Relaxed structures from a DFT study of one W atom on free-standing monolayer 1H-MoS2 with two S vacancies, one in each face and as close as they can be, at 4% biaxial tension

They can include metastable forms and reference structures, such as a clean host or a free molecule. Learned potentials proposed many of the starting structures, and made any amorphous part.

A slab (Mo27S52W), relaxed in r2SCAN+rVV10:
80
Lattice="14.8468 8.5718 0 -14.8468 8.5718 0 0 0 17" pbc="T T F"
S -11.363 8.473 6.875
S 11.375 8.486 6.883
S -4.981 2.883 7.007
S -1.675 2.88 7.006
S 1.658 2.864 7.015
S 4.974 2.881 7.007
S -9.866 5.705 7.032
S -6.57 5.73 7.024
S -3.293 5.722 7.046
S 3.286 5.711 7.048
S 6.568 5.73 7.026
S 9.871 5.713 7.034
S -8.146 8.567 6.997
S -4.894 8.592 7.04
S 4.892 8.586 7.041
S 8.147 8.567 6.997
S -6.573 11.447 7.029
S 6.57 11.441 7.028
S -0.005 5.708 7.061
S -1.632 8.592 7.062
S 1.628 8.587 7.063
S -3.266 11.479 7.058
S -0.002 11.498 7.072
S 3.264 11.474 7.057
S -1.606 14.433 7.097
S 1.61 14.432 7.094
Mo -12.908 9.47 8.414
Mo 12.917 9.503 8.417
Mo -6.614 3.824 8.538
Mo -3.327 3.8 8.546
Mo 3.316 3.789 8.546
Mo 6.609 3.824 8.539
Mo -11.481 6.708 8.545
Mo -8.207 6.677 8.54
Mo 8.207 6.679 8.541
Mo 11.489 6.714 8.548
Mo -9.796 9.517 8.482
Mo -6.551 9.537 8.544
Mo 6.55 9.533 8.544
Mo 9.795 9.519 8.483
Mo -0.015 3.787 8.565
Mo -4.928 6.679 8.56
Mo -1.646 6.667 8.577
Mo 1.639 6.66 8.577
Mo 4.923 6.674 8.561
Mo -3.273 9.557 8.573
Mo -0.002 9.562 8.582
Mo 3.27 9.552 8.573
Mo -4.946 12.402 8.56
Mo 4.945 12.396 8.559
Mo -1.642 12.465 8.58
Mo 1.641 12.463 8.578
Mo 0.002 15.401 8.678
W 0.01 0.631 9.826
S -11.423 8.592 10.032
S -8.193 8.583 10.05
S 11.43 8.604 10.031
S -9.863 11.412 10.034
S 9.856 11.415 10.035
S -1.64 2.747 10.071
S 1.611 2.724 10.065
S -9.858 5.73 10.069
S -6.583 5.722 10.067
S -3.301 5.699 10.08
S -0.005 5.69 10.087
S 3.293 5.689 10.08
S 6.581 5.721 10.067
S 9.862 5.737 10.069
S -4.92 8.591 10.079
S -1.64 8.589 10.095
S 1.637 8.584 10.094
S 4.917 8.586 10.079
S 8.193 8.583 10.051
S -6.59 11.443 10.066
S 6.588 11.439 10.065
S -3.285 11.479 10.088
S 0 11.496 10.091
S 3.283 11.475 10.086
S -1.65 14.412 10.125
S 1.652 14.407 10.121

A slab (Mo27S52W), relaxed in r2SCAN+rVV10:
80
Lattice="14.8468 8.5718 0 -14.8468 8.5718 0 0 0 17" pbc="T T F"
S -4.952 2.858 6.985
S -1.63 2.898 6.962
S 1.627 2.898 6.961
S 4.95 2.859 6.983
S -9.876 5.701 6.996
S -6.597 5.715 6.985
S -3.307 5.733 6.981
S -0.001 5.741 6.996
S 3.304 5.734 6.981
S 6.595 5.716 6.985
S 9.874 5.702 6.997
S -11.523 8.533 6.96
S 11.522 8.534 6.964
S -8.23 8.567 6.98
S -4.95 8.571 6.983
S -1.653 8.574 6.984
S 1.651 8.574 6.985
S 4.948 8.572 6.985
S 8.228 8.568 6.983
S -6.6 11.426 6.984
S -3.314 11.414 6.98
S -0.001 11.426 6.983
S 3.311 11.414 6.981
S 6.598 11.425 6.986
S -1.699 14.283 6.96
S 1.695 14.283 6.96
Mo -1.777 1.027 8.518
Mo 1.776 1.025 8.515
Mo -6.601 3.81 8.503
Mo -3.308 3.836 8.494
Mo -0.002 3.846 8.509
Mo 3.306 3.836 8.492
Mo 6.599 3.811 8.502
Mo -11.517 6.649 8.508
Mo 11.515 6.649 8.51
Mo -8.236 6.665 8.508
Mo -4.952 6.673 8.505
Mo -1.656 6.679 8.509
Mo 1.654 6.679 8.509
Mo 4.949 6.673 8.505
Mo 8.234 6.666 8.51
Mo -9.872 9.518 8.492
Mo -6.594 9.522 8.504
Mo -3.305 9.52 8.504
Mo -0.001 9.522 8.502
Mo 3.302 9.52 8.505
Mo 6.592 9.522 8.506
Mo 9.871 9.518 8.495
Mo -4.958 12.371 8.509
Mo -1.67 12.361 8.493
Mo 1.667 12.361 8.493
Mo 4.955 12.371 8.509
Mo -0.002 15.089 8.512
W 0 17.14 9.85
S -4.956 2.861 10.01
S -1.655 2.892 10.039
S 1.653 2.89 10.037
S 4.953 2.86 10.008
S -9.878 5.702 10.029
S -6.594 5.712 10.025
S -3.308 5.726 10.025
S -0.001 5.74 10.03
S 3.305 5.724 10.025
S 6.591 5.711 10.025
S 9.875 5.701 10.03
S -11.517 8.559 10.037
S -8.237 8.573 10.024
S -4.95 8.572 10.025
S -1.652 8.578 10.024
S 1.649 8.578 10.025
S 4.947 8.572 10.027
S 8.234 8.573 10.027
S 11.516 8.559 10.04
S -6.605 11.425 10.024
S -3.306 11.417 10.025
S -0.001 11.423 10.009
S 3.303 11.418 10.025
S 6.602 11.426 10.025
S -1.677 14.265 10.038
S 1.675 14.266 10.037
